Relaxed structures from a DFT study of F on O's site in amorphous In-Ga-Zn oxide (In:Ga:Zn = 1:2:1)

They can include metastable forms and reference structures, such as a clean host or a free molecule. Learned potentials proposed many of the starting structures, and made any amorphous part.

A periodic cell (FGa36In18O98Zn18, charge +1), relaxed in r2SCAN:
171
Lattice="12.9293 0 0 0 12.9293 0 0 0 12.9293" pbc="T T T"
O 7.911 0.695 0
Zn 5.071 2.222 0.041
O 11.443 5.909 0.023
O 7.381 6.37 0.199
O 6.185 11.206 0.195
Zn 12.481 7.509 0.376
In 5.622 5.348 0.504
Ga 4.765 12.426 0.46
O 0.959 3.766 0.594
In 9.382 5.896 0.606
Ga 2.418 10.807 0.558
Ga 7.876 11.907 0.727
O 4.309 7.42 0.789
In 5.272 9.327 0.854
O 0.676 0.679 1.036
O 11.553 9.059 1.049
O 3.68 4.617 1.109
Ga 12.034 1.62 1.27
O 9.309 7.897 1.406
O 5.093 0.947 1.531
O 10.336 1.016 1.458
F 1.142 7.964 1.492
O 3.995 10.938 1.595
In 2.634 6.444 1.71
O 1.15 10.853 1.875
O 7.573 2.3 2.477
Ga 1.012 3.632 2.481
O 6.082 4.873 2.498
O 9.193 4.954 2.507
O 7.74 12.437 2.53
Ga 0.825 12.566 2.517
O 6.121 8.85 2.638
Ga 10.539 8.802 2.634
Zn 7.861 8.171 2.652
O 12.416 2.621 2.786
Zn 9.166 1.284 2.913
O 1.119 5.413 2.929
Zn 0.553 9.357 2.88
Ga 6.24 1.042 3.048
Ga 7.639 4.047 3.013
O 9.034 9.766 3.109
O 2.501 2.864 3.281
In 4.205 4.271 3.303
O 11.115 7.152 3.502
Zn 3.688 11.454 3.466
O 12.248 12.855 3.495
O 3.539 6.266 3.65
O 2.186 12.793 3.742
O 4.975 2.42 3.853
Ga 9.753 5.961 3.941
O 11.793 9.628 3.864
Ga 8.306 11.218 3.874
Ga 3.365 1.374 4.096
O 4.77 12.906 4.097
O 8.402 7.151 4.25
Ga 5.658 9.351 4.343
Ga 11.888 1.639 4.438
O 1.006 8.163 4.404
O 3.876 9.81 4.431
O 10.066 1.861 4.55
O 6.717 10.789 4.738
O 7.073 1.038 4.851
O 7.657 4.111 4.865
In 1.711 6.088 4.897
Ga 12.072 7.911 4.924
O 9.608 12.026 4.866
In 11.625 11.423 4.953
Zn 4.742 6.607 5.226
O 12.779 3.023 5.384
O 6.048 7.934 5.445
O 4.843 4.673 5.543
O 10.089 5.032 5.478
In 6.075 2.929 5.565
Zn 11.87 4.596 5.65
In 2.377 9.221 5.713
Zn 1.31 12.677 5.72
O 0.871 10.758 5.763
O 2.535 1.402 5.918
O 12.717 6.305 5.896
Ga 7.811 7.518 5.909
In 5.957 12.425 5.87
O 12.363 0.5 5.995
In 8.867 0.835 5.963
O 2.09 4.427 6.161
O 3.062 7.226 6.242
Ga 1.341 2.812 6.433
O 11.071 8.303 6.432
Ga 8.588 4.391 6.482
O 5.023 1.608 6.97
O 8.185 8.96 7.011
O 4.306 11.862 6.985
O 7.729 12.325 6.984
Zn 3.671 4.871 7.081
O 7.948 6.085 7.095
O 11.401 11.276 7.062
O 7.485 2.841 7.191
Ga 3.515 0.533 7.449
Ga 11.431 0.156 7.602
O 9.964 1.263 7.734
In 10.103 9.725 7.7
O 2.43 9.425 7.835
O 1.738 12.521 7.773
In 12.193 7.18 7.872
In 0.624 10.674 7.989
O 4.94 8.498 8.08
O 0.981 2.506 8.216
O 9.502 4.3 8.174
Ga 3.232 7.567 8.208
Zn 4.369 10.386 8.217
Ga 6.752 8.774 8.261
Ga 6.185 2.144 8.351
O 1.195 6.84 8.51
O 3.967 5.854 8.609
O 12.057 9.217 8.709
Ga 8.753 6.08 8.819
Ga 7.689 11.858 8.751
O 6.433 10.481 8.883
Ga 9.745 2.673 8.989
O 6.579 0.545 9.112
Ga 1.196 0.837 9.077
O 9.429 11.115 9.083
O 12.381 12.909 9.141
O 10.538 6.698 9.173
O 3.184 1.068 9.287
O 5.242 3.284 9.435
O 7.771 7.739 9.39
Zn 0.204 3.543 9.706
Zn 5.382 5.192 9.729
O 11.38 2.576 9.806
Zn 3.477 2.869 10.159
O 7.566 5.308 10.152
O 0.985 10.443 10.218
O 4.028 10.87 10.158
O 2.998 7.935 10.257
O 8.446 2.403 10.421
In 1.371 6.268 10.464
Ga 12.377 9.45 10.525
O 2.034 4.173 10.586
O 12.43 5.139 10.646
Ga 2.636 9.745 10.616
Zn 3.784 12.716 10.629
Ga 11.864 1.042 10.75
O 7.712 11.749 10.763
O 0.803 1.259 10.875
Zn 6.095 10.51 10.893
Ga 11.143 6.567 10.983
Ga 9.603 11.398 11.019
In 7.076 0.796 11.069
O 10.355 0.17 11.331
In 7.201 7.272 11.305
O 12.666 7.764 11.27
O 10.882 10.036 11.345
Ga 7.779 3.93 11.355
O 5.155 6.132 11.409
O 9.619 7.469 11.749
O 5.154 0.513 11.773
O 5.746 8.799 11.764
Ga 3.875 7.414 11.868
O 3.283 2.52 12.192
O 6.267 3.568 12.344
O 2.299 6.2 12.386
O 2.796 9.393 12.431
Zn 1.865 1.174 12.516
O 11.702 2.33 12.489
O 9.212 3.996 12.509
Ga 2.472 4.202 12.529
Zn 12.256 4.199 12.458
In 9.601 1.874 12.611
O 2.933 12.365 12.585
Ga 10.008 9.072 12.818
O 9.014 10.684 12.859

A periodic cell (FGa36In18O98Zn18, charge +1), relaxed in HSE06:
171
Lattice="12.9293 0 0 0 12.9293 0 0 0 12.9293" pbc="T T T"
Zn 5.064 2.215 0.031
O 11.424 5.917 0.015
O 7.389 6.326 0.172
O 6.199 11.216 0.21
Zn 12.476 7.516 0.362
In 5.625 5.333 0.493
Ga 4.781 12.427 0.464
O 0.956 3.781 0.605
In 9.381 5.893 0.611
Ga 2.432 10.808 0.561
Ga 7.893 11.916 0.721
O 4.287 7.436 0.784
In 5.284 9.324 0.848
O 0.672 0.672 1.042
O 3.679 4.632 1.097
O 11.54 9.053 1.055
Ga 12.044 1.63 1.264
O 10.348 1.038 1.448
O 9.3 7.89 1.403
O 5.106 0.945 1.531
F 1.134 7.939 1.499
O 4.01 10.93 1.588
In 2.64 6.437 1.717
O 1.171 10.852 1.883
O 7.563 2.302 2.496
Ga 1.02 3.634 2.487
O 6.07 4.856 2.482
O 9.172 4.969 2.512
O 7.78 12.437 2.525
Ga 0.822 12.56 2.519
Ga 10.532 8.79 2.635
O 6.12 8.852 2.631
Zn 7.862 8.166 2.666
O 12.436 2.608 2.791
Zn 9.153 1.261 2.892
O 1.132 5.41 2.938
Zn 0.538 9.351 2.869
Ga 7.629 4.049 3.019
Ga 6.223 1.067 3.063
O 9.035 9.754 3.112
O 2.513 2.87 3.277
In 4.207 4.271 3.305
O 11.104 7.154 3.518
Zn 3.69 11.461 3.459
O 12.255 12.838 3.506
O 3.533 6.256 3.646
O 2.184 12.798 3.74
O 4.967 2.426 3.869
Ga 9.742 5.96 3.949
O 11.79 9.624 3.867
Ga 8.307 11.208 3.863
Ga 3.356 1.378 4.106
O 4.765 12.917 4.1
O 8.404 7.155 4.267
Ga 5.655 9.354 4.334
Ga 11.883 1.631 4.437
O 1.003 8.163 4.412
O 3.878 9.823 4.444
O 10.061 1.817 4.537
O 6.711 10.796 4.719
O 7.064 1.04 4.865
O 7.638 4.114 4.867
In 1.704 6.092 4.899
Ga 12.07 7.912 4.93
In 11.617 11.416 4.949
O 9.602 11.993 4.878
Zn 4.74 6.608 5.22
O 12.758 3.016 5.397
O 6.051 7.937 5.427
O 4.834 4.673 5.539
O 10.076 5.004 5.464
In 6.066 2.934 5.576
Zn 11.864 4.603 5.661
In 2.379 9.213 5.707
Zn 1.302 12.67 5.723
O 0.878 10.743 5.781
In 8.869 0.803 5.946
O 2.527 1.404 5.919
O 12.712 6.309 5.902
Ga 7.804 7.525 5.918
In 5.958 12.421 5.859
O 12.363 0.495 5.989
O 2.07 4.429 6.155
O 3.059 7.225 6.236
Ga 1.328 2.811 6.429
O 11.081 8.31 6.442
Ga 8.571 4.397 6.483
O 5.007 1.631 6.982
O 8.192 8.957 7.026
O 11.395 11.281 7.047
O 4.329 11.88 6.997
O 7.714 12.33 6.983
Zn 3.653 4.88 7.069
O 7.957 6.094 7.097
O 7.447 2.883 7.203
Ga 3.516 0.539 7.448
Ga 11.429 0.156 7.588
O 9.957 1.261 7.713
In 10.11 9.74 7.69
O 2.443 9.413 7.82
O 1.738 12.514 7.771
In 12.185 7.193 7.879
In 0.647 10.658 7.983
O 4.959 8.511 8.069
O 0.988 2.507 8.214
O 9.491 4.294 8.17
Ga 3.259 7.581 8.204
Zn 4.387 10.396 8.227
Ga 6.766 8.782 8.278
Ga 6.17 2.158 8.358
O 1.17 6.843 8.522
O 3.973 5.869 8.593
O 12.059 9.232 8.701
Ga 7.694 11.867 8.75
Ga 8.751 6.071 8.824
O 6.45 10.484 8.9
Ga 9.738 2.668 8.979
O 6.608 0.57 9.116
Ga 1.193 0.835 9.066
O 9.427 11.11 9.078
O 12.377 12.925 9.123
O 10.539 6.684 9.174
O 3.179 1.054 9.287
O 5.221 3.29 9.442
O 7.757 7.721 9.398
Zn 0.191 3.546 9.699
Zn 5.372 5.196 9.735
O 11.374 2.572 9.793
Zn 3.461 2.856 10.164
O 7.573 5.303 10.161
O 0.992 10.428 10.197
O 4.028 10.863 10.161
O 3.002 7.933 10.262
O 8.456 2.409 10.428
In 1.358 6.261 10.457
Ga 12.377 9.455 10.515
O 2.028 4.177 10.594
Ga 2.641 9.741 10.617
Zn 3.799 12.709 10.632
Ga 11.868 1.041 10.732
O 12.428 5.144 10.65
O 7.733 11.767 10.758
O 0.802 1.236 10.866
Zn 6.139 10.512 10.911
Ga 11.138 6.575 10.983
Ga 9.619 11.404 11.014
In 7.092 0.801 11.07
O 10.372 0.172 11.327
In 7.204 7.268 11.311
O 12.657 7.77 11.261
O 10.895 10.046 11.346
Ga 7.787 3.932 11.368
O 5.15 6.144 11.417
O 9.621 7.485 11.748
O 5.173 0.51 11.772
O 5.817 8.815 11.794
Ga 3.833 7.381 11.88
O 3.27 2.518 12.198
O 6.266 3.566 12.34
O 2.284 6.199 12.377
O 2.778 9.4 12.427
Zn 1.858 1.154 12.511
O 11.713 2.337 12.486
O 9.212 3.985 12.524
Ga 2.461 4.198 12.53
Zn 12.252 4.21 12.464
In 9.621 1.875 12.602
O 2.951 12.365 12.594
Ga 10.007 9.078 12.815
O 7.937 0.699 12.916
O 9.024 10.691 12.851

A periodic cell (Ga36In18O99Zn18), relaxed in r2SCAN:
171
Lattice="12.9293 0 0 0 12.9293 0 0 0 12.9293" pbc="T T T"
Zn 5.071 2.239 0.026
O 7.42 6.255 0.114
O 6.185 11.237 0.168
Zn 12.618 7.511 0.405
Ga 4.756 12.431 0.443
In 5.588 5.395 0.488
O 0.934 3.806 0.596
In 9.413 5.902 0.598
Ga 2.432 10.76 0.559
O 4.359 7.39 0.741
Ga 7.879 11.921 0.69
In 5.268 9.327 0.787
O 0.69 0.696 1.026
O 11.51 9.059 0.985
O 3.63 4.679 1.115
Ga 12.045 1.63 1.238
O 10.347 1.021 1.419
O 9.277 7.892 1.384
O 1.2 7.994 1.415
O 5.09 0.958 1.509
O 4.011 10.942 1.589
In 2.57 6.538 1.73
O 1.161 10.858 1.855
O 7.569 2.31 2.45
Ga 0.998 3.638 2.486
O 6.068 4.877 2.47
O 9.197 4.949 2.49
O 7.767 12.445 2.498
Ga 0.829 12.551 2.49
Zn 7.859 8.187 2.643
Ga 10.556 8.801 2.585
O 6.12 8.874 2.594
Zn 0.584 9.202 2.736
O 12.403 2.616 2.765
Zn 9.165 1.286 2.867
Ga 6.232 1.064 3.027
Ga 7.629 4.06 2.981
O 1.096 5.376 3.009
O 9.055 9.754 3.11
O 2.498 2.847 3.249
In 4.174 4.289 3.264
Zn 3.678 11.458 3.447
O 11.108 7.155 3.486
O 12.255 12.847 3.473
O 3.535 6.277 3.647
O 2.183 12.795 3.732
O 4.97 2.44 3.828
O 11.847 9.613 3.795
Ga 8.323 11.22 3.839
Ga 9.751 5.965 3.921
Ga 3.363 1.379 4.073
O 4.771 12.918 4.07
O 8.387 7.138 4.226
Ga 5.661 9.363 4.303
Ga 11.893 1.628 4.409
O 3.886 9.829 4.434
O 10.068 1.857 4.51
O 1.017 8.145 4.457
O 6.727 10.799 4.699
O 7.076 1.051 4.825
O 7.654 4.118 4.835
O 9.629 12.019 4.834
In 1.708 6.088 4.921
Ga 12.084 7.922 4.894
In 11.651 11.388 4.91
Zn 4.744 6.616 5.202
O 12.785 3.019 5.353
O 10.088 5.019 5.447
O 6.052 7.948 5.409
In 6.069 2.946 5.538
O 4.841 4.682 5.534
Zn 11.874 4.591 5.613
In 2.379 9.22 5.7
Zn 1.314 12.681 5.697
O 0.874 10.766 5.765
In 5.965 12.431 5.834
In 8.883 0.828 5.92
O 2.54 1.407 5.9
O 12.691 6.297 5.899
Ga 7.809 7.526 5.884
O 12.375 0.508 5.971
O 2.089 4.426 6.186
O 3.086 7.227 6.247
Ga 1.337 2.808 6.417
O 11.076 8.326 6.399
Ga 8.588 4.395 6.454
O 5.023 1.626 6.946
O 8.193 8.973 6.975
O 11.392 11.287 7.017
O 4.323 11.878 6.959
O 7.736 12.338 6.95
Zn 3.683 4.878 7.078
O 7.958 6.091 7.066
O 7.475 2.87 7.171
Ga 3.525 0.544 7.428
Ga 11.434 0.159 7.568
O 9.964 1.269 7.704
In 10.111 9.739 7.669
In 12.189 7.191 7.846
O 2.455 9.442 7.82
O 1.757 12.522 7.756
In 0.644 10.68 7.977
O 9.516 4.303 8.144
O 4.967 8.508 8.058
O 0.961 2.489 8.192
Ga 3.258 7.579 8.199
Ga 6.775 8.787 8.242
Zn 4.395 10.396 8.181
Ga 6.18 2.168 8.327
O 1.198 6.851 8.472
O 3.974 5.859 8.61
O 12.077 9.24 8.68
Ga 7.703 11.887 8.721
Ga 8.767 6.083 8.791
O 6.461 10.499 8.849
Ga 9.742 2.678 8.97
O 6.591 0.572 9.082
Ga 1.204 0.831 9.056
O 9.436 11.129 9.051
O 12.386 12.897 9.106
O 10.545 6.713 9.152
O 3.192 1.08 9.267
O 7.793 7.737 9.349
O 5.23 3.295 9.417
Zn 0.191 3.542 9.68
Zn 5.408 5.202 9.716
O 11.382 2.562 9.777
Zn 3.466 2.882 10.147
O 7.582 5.304 10.12
O 4.063 10.894 10.111
O 3.013 7.952 10.22
O 1.018 10.441 10.22
O 8.451 2.428 10.415
In 1.355 6.254 10.412
Ga 12.398 9.454 10.504
O 1.993 4.136 10.555
O 12.411 5.139 10.613
Ga 2.687 9.759 10.584
Zn 3.786 12.723 10.613
Ga 11.88 1.033 10.724
O 7.73 11.795 10.727
O 0.817 1.212 10.859
Zn 6.147 10.535 10.867
In 7.067 0.833 11.046
Ga 11.152 6.596 10.977
Ga 9.613 11.407 10.987
O 12.676 7.767 11.221
O 10.369 0.174 11.304
In 7.252 7.283 11.284
O 10.889 10.047 11.296
Ga 7.786 3.97 11.378
O 5.178 6.17 11.37
O 9.602 7.493 11.71
O 5.901 8.843 11.747
O 5.147 0.54 11.753
Ga 3.829 7.37 11.846
O 3.272 2.541 12.195
O 6.252 3.589 12.324
O 2.325 6.175 12.282
Zn 12.243 4.224 12.438
O 2.982 9.423 12.389
Zn 1.883 1.156 12.501
O 11.722 2.337 12.456
O 9.246 3.993 12.497
Ga 2.451 4.219 12.528
In 9.618 1.877 12.567
O 2.938 12.343 12.567
Ga 10.009 9.077 12.775
O 9.014 10.697 12.816
O 7.918 0.713 12.901
O 11.451 5.956 12.912

A periodic cell (FGa36In18O98Zn18, charge -1), relaxed in r2SCAN:
171
Lattice="12.9293 0 0 0 12.9293 0 0 0 12.9293" pbc="T T T"
O 7.954 0.706 0.009
Zn 4.894 2.406 0.146
O 11.451 5.964 0.054
O 6.161 11.197 0.176
Ga 4.729 12.456 0.444
In 5.561 5.505 0.53
In 9.424 5.865 0.622
O 4.377 7.324 0.709
Zn 12.671 7.422 0.683
Ga 2.434 10.72 0.686
Ga 7.858 11.928 0.687
O 1.001 4.027 0.78
O 4.005 4.188 0.891
In 5.174 9.322 0.879
O 11.474 8.953 1.012
O 0.685 0.705 1.061
Ga 12.024 1.606 1.265
O 10.324 1.015 1.4
O 9.16 7.856 1.369
O 5.073 0.988 1.507
In 2.198 6.968 1.542
O 4.038 11.039 1.64
O 0.984 10.859 1.782
F 2.683 8.944 2.281
O 7.518 2.359 2.445
O 6.103 5.029 2.501
O 9.177 4.973 2.505
O 7.751 12.446 2.509
Ga 0.771 12.54 2.51
Ga 10.512 8.79 2.619
Ga 0.898 3.676 2.653
Zn 7.808 8.222 2.687
O 6.039 8.829 2.674
Zn 9.107 1.289 2.818
O 12.365 2.538 2.814
Zn 0.621 9.259 2.808
Ga 6.181 1.111 3.03
Ga 7.613 4.097 2.99
O 9.016 9.795 3.03
In 4.176 4.37 3.208
O 3.012 6.05 3.248
O 2.464 2.912 3.283
O 11.08 7.167 3.493
Zn 3.693 11.475 3.503
O 12.192 12.801 3.487
O 0.385 5.088 3.673
O 2.151 12.793 3.724
O 4.943 2.512 3.804
O 11.798 9.607 3.811
Ga 9.729 5.979 3.945
Ga 8.281 11.22 3.854
O 4.728 0.059 4.091
Ga 3.314 1.432 4.084
O 8.425 7.218 4.26
O 0.969 8.131 4.397
Ga 5.621 9.29 4.415
Ga 11.834 1.583 4.452
O 10 1.777 4.495
O 3.94 9.965 4.64
O 6.7 10.771 4.726
O 7.052 1.055 4.811
O 7.682 4.151 4.837
Ga 12.064 7.899 4.936
In 11.601 11.356 4.949
In 1.75 6.037 5.001
O 9.558 11.931 4.951
Zn 12.044 4.679 5.126
O 10.182 4.977 5.388
O 12.661 2.913 5.497
In 6.07 2.995 5.505
O 6.067 7.87 5.492
O 4.791 4.7 5.578
In 2.321 9.233 5.658
O 0.822 10.751 5.746
Zn 1.276 12.665 5.687
In 5.924 12.436 5.83
In 8.836 0.805 5.947
O 2.482 1.4 5.904
Ga 7.854 7.565 5.928
O 12.311 0.409 5.974
O 12.718 6.367 5.998
Zn 4.871 6.562 6.18
O 3.013 7.293 6.203
O 2.11 4.389 6.369
Ga 8.691 4.38 6.42
O 11.015 8.322 6.426
Ga 1.254 2.804 6.463
O 5.001 1.586 6.85
O 8.045 6.084 7.038
O 8.159 9.027 7.018
O 4.321 11.879 7.006
O 11.382 11.23 7.077
O 7.626 12.428 7.06
O 7.434 2.903 7.163
Zn 3.759 4.392 7.312
Ga 3.492 0.536 7.398
Ga 11.397 0.114 7.586
O 9.947 1.238 7.717
In 10.076 9.723 7.733
O 1.732 12.48 7.737
O 2.378 9.429 7.808
In 12.183 7.157 7.875
O 4.937 8.581 7.993
In 0.587 10.657 7.993
O 9.562 4.269 8.117
O 4.282 6.04 8.216
Ga 3.121 7.601 8.194
Zn 4.327 10.412 8.228
Ga 6.094 2.186 8.254
O 0.993 2.457 8.256
Ga 6.739 8.857 8.284
O 1.238 6.844 8.565
O 12.05 9.185 8.726
Ga 8.802 6.035 8.773
Ga 7.626 11.98 8.836
O 4.868 3.469 8.925
Ga 1.201 0.776 9.049
Ga 9.784 2.661 8.983
O 6.448 10.525 9.01
O 9.37 11.129 9.098
O 12.381 12.832 9.099
O 6.473 0.711 9.197
O 3.193 1.039 9.238
O 10.551 6.679 9.209
O 7.753 7.712 9.319
Zn 5.489 5.262 9.557
Zn 0.195 3.538 9.72
O 11.438 2.512 9.771
O 7.577 5.232 10.013
Zn 3.361 2.844 10.11
O 3.997 10.849 10.146
O 3.04 7.947 10.238
O 0.982 10.401 10.259
O 8.604 2.432 10.445
In 1.316 6.275 10.533
O 1.974 4.175 10.564
Ga 12.37 9.418 10.551
Zn 3.804 12.69 10.585
Ga 11.912 0.976 10.709
O 12.402 5.123 10.693
Ga 2.643 9.747 10.681
O 7.721 11.976 10.781
O 0.828 1.114 10.853
Ga 11.16 6.576 11.046
Zn 6.214 10.581 11.028
Ga 9.575 11.421 11.01
In 6.95 1.089 11.17
O 5.235 6.109 11.282
In 7.271 7.25 11.253
O 12.675 7.748 11.294
O 10.845 10.011 11.315
O 10.454 0.117 11.365
Ga 7.846 4.034 11.426
O 9.559 7.45 11.732
O 5.074 0.473 11.782
Ga 3.952 7.352 11.78
O 5.898 8.781 11.82
O 6.316 3.121 11.895
O 3.147 2.434 12.085
O 2.481 6.118 12.298
Zn 1.858 1.011 12.495
In 9.66 1.847 12.501
O 11.796 2.355 12.493
O 9.336 3.962 12.515
Zn 12.278 4.234 12.545
O 2.92 9.359 12.484
Ga 2.497 4.16 12.579
O 2.89 12.249 12.598
O 7.463 5.819 12.759
Ga 9.974 9.048 12.784
O 8.957 10.658 12.799

A periodic cell (FGa36In18O98Zn18, charge -1), relaxed in HSE06:
171
Lattice="12.9293 0 0 0 12.9293 0 0 0 12.9293" pbc="T T T"
O 7.985 0.73 0.001
O 11.422 5.96 0.047
Zn 4.896 2.415 0.137
O 6.213 11.244 0.217
Ga 4.75 12.457 0.444
In 5.538 5.567 0.547
In 9.404 5.863 0.622
O 4.361 7.368 0.696
Zn 12.646 7.421 0.65
Ga 2.469 10.687 0.685
Ga 7.913 11.964 0.703
O 1.001 4.034 0.796
O 4.012 4.216 0.867
In 5.262 9.325 0.881
O 11.46 8.956 1.006
O 0.682 0.699 1.053
Ga 12.034 1.612 1.253
O 10.332 1.048 1.389
O 9.157 7.851 1.363
O 5.086 0.993 1.504
In 2.154 6.965 1.588
O 4.078 10.997 1.624
O 1.016 10.861 1.776
F 2.658 8.941 2.29
O 7.502 2.372 2.466
O 6.077 5.032 2.499
O 9.142 5.001 2.51
Ga 0.78 12.537 2.496
O 7.827 12.452 2.52
Ga 10.515 8.783 2.613
Ga 0.899 3.672 2.664
Zn 7.828 8.208 2.714
O 6.054 8.807 2.686
Zn 9.096 1.286 2.8
O 12.382 2.519 2.815
Zn 0.609 9.283 2.822
Ga 6.158 1.151 3.047
Ga 7.591 4.111 2.998
O 9.027 9.785 3.033
In 4.168 4.368 3.205
O 2.473 2.912 3.273
O 2.993 6.03 3.254
O 11.07 7.167 3.497
Zn 3.709 11.476 3.484
O 12.21 12.782 3.49
O 0.383 5.074 3.69
O 2.161 12.793 3.708
O 4.933 2.524 3.824
O 11.794 9.605 3.811
Ga 8.299 11.208 3.855
Ga 9.72 5.981 3.954
O 4.729 0.07 4.083
Ga 3.305 1.43 4.087
O 8.435 7.225 4.295
Ga 11.835 1.568 4.444
O 0.957 8.124 4.404
Ga 5.622 9.292 4.415
O 10.002 1.732 4.488
O 3.939 9.963 4.634
O 6.7 10.781 4.705
O 7.047 1.059 4.824
O 7.664 4.152 4.841
Ga 12.056 7.892 4.935
In 11.612 11.351 4.946
In 1.733 6.027 5.013
O 9.566 11.889 4.981
Zn 12.035 4.664 5.145
O 10.166 4.953 5.376
O 12.659 2.896 5.497
In 6.059 3.007 5.521
O 6.07 7.878 5.492
O 4.789 4.707 5.586
In 2.322 9.22 5.637
O 0.828 10.738 5.735
Zn 1.278 12.654 5.682
In 5.929 12.438 5.815
In 8.84 0.77 5.933
O 2.479 1.395 5.898
O 12.313 0.4 5.963
O 12.699 6.364 6.004
Ga 7.847 7.578 5.953
Zn 4.863 6.576 6.181
O 2.998 7.285 6.193
O 2.102 4.38 6.364
Ga 8.671 4.387 6.423
O 11.008 8.323 6.418
Ga 1.251 2.796 6.46
O 4.989 1.607 6.861
O 8.049 6.091 7.043
O 8.155 9.032 7.048
O 4.342 11.89 6.996
O 11.406 11.227 7.072
O 7.613 12.428 7.058
O 7.394 2.945 7.177
Zn 3.756 4.406 7.309
Ga 3.497 0.534 7.391
Ga 11.403 0.116 7.571
O 9.946 1.232 7.696
In 10.079 9.74 7.709
O 1.732 12.465 7.725
O 2.35 9.399 7.774
In 12.153 7.154 7.869
O 4.947 8.599 7.983
In 0.587 10.641 7.974
O 9.543 4.259 8.115
O 4.259 6.057 8.22
Ga 3.091 7.597 8.187
Zn 4.309 10.41 8.213
Ga 6.074 2.205 8.266
O 1 2.449 8.251
Ga 6.736 8.875 8.322
O 1.2 6.832 8.564
O 12.028 9.171 8.703
Ga 8.782 6.026 8.78
Ga 7.635 11.989 8.834
O 4.85 3.485 8.943
Ga 1.213 0.764 9.035
Ga 9.783 2.654 8.972
O 6.479 10.528 9.095
O 9.384 11.134 9.081
O 12.385 12.851 9.08
O 6.499 0.737 9.202
O 3.196 1.031 9.224
O 10.539 6.653 9.208
O 7.724 7.687 9.326
Zn 5.453 5.287 9.583
Zn 0.191 3.528 9.715
O 11.438 2.505 9.755
O 7.566 5.227 10.028
Zn 3.347 2.828 10.117
O 3.867 10.866 10.056
O 3 7.937 10.227
O 0.933 10.382 10.223
O 8.629 2.433 10.453
In 1.282 6.253 10.517
Ga 12.341 9.396 10.524
O 1.963 4.171 10.578
Zn 3.855 12.671 10.562
Ga 11.932 0.976 10.686
O 12.389 5.114 10.695
Ga 2.594 9.742 10.651
O 0.842 1.096 10.839
O 7.801 12.034 10.77
Ga 11.141 6.563 11.043
Ga 9.628 11.441 10.993
Zn 6.481 10.576 11.13
In 6.963 1.103 11.176
O 5.208 6.188 11.293
In 7.285 7.235 11.264
O 12.652 7.735 11.278
O 10.835 9.997 11.304
O 10.502 0.118 11.378
Ga 7.841 4.028 11.433
O 9.551 7.447 11.731
O 5.094 0.461 11.776
Ga 3.833 7.33 11.806
O 6.318 3.102 11.872
O 6.13 8.841 11.926
O 3.14 2.43 12.097
O 2.423 6.112 12.301
O 2.892 9.342 12.442
Zn 1.867 0.974 12.485
In 9.685 1.86 12.484
O 11.807 2.369 12.489
O 9.323 3.964 12.524
Ga 2.486 4.151 12.586
Zn 12.281 4.245 12.556
O 2.92 12.235 12.628
O 7.44 5.801 12.766
Ga 9.959 9.049 12.781
O 8.97 10.677 12.786
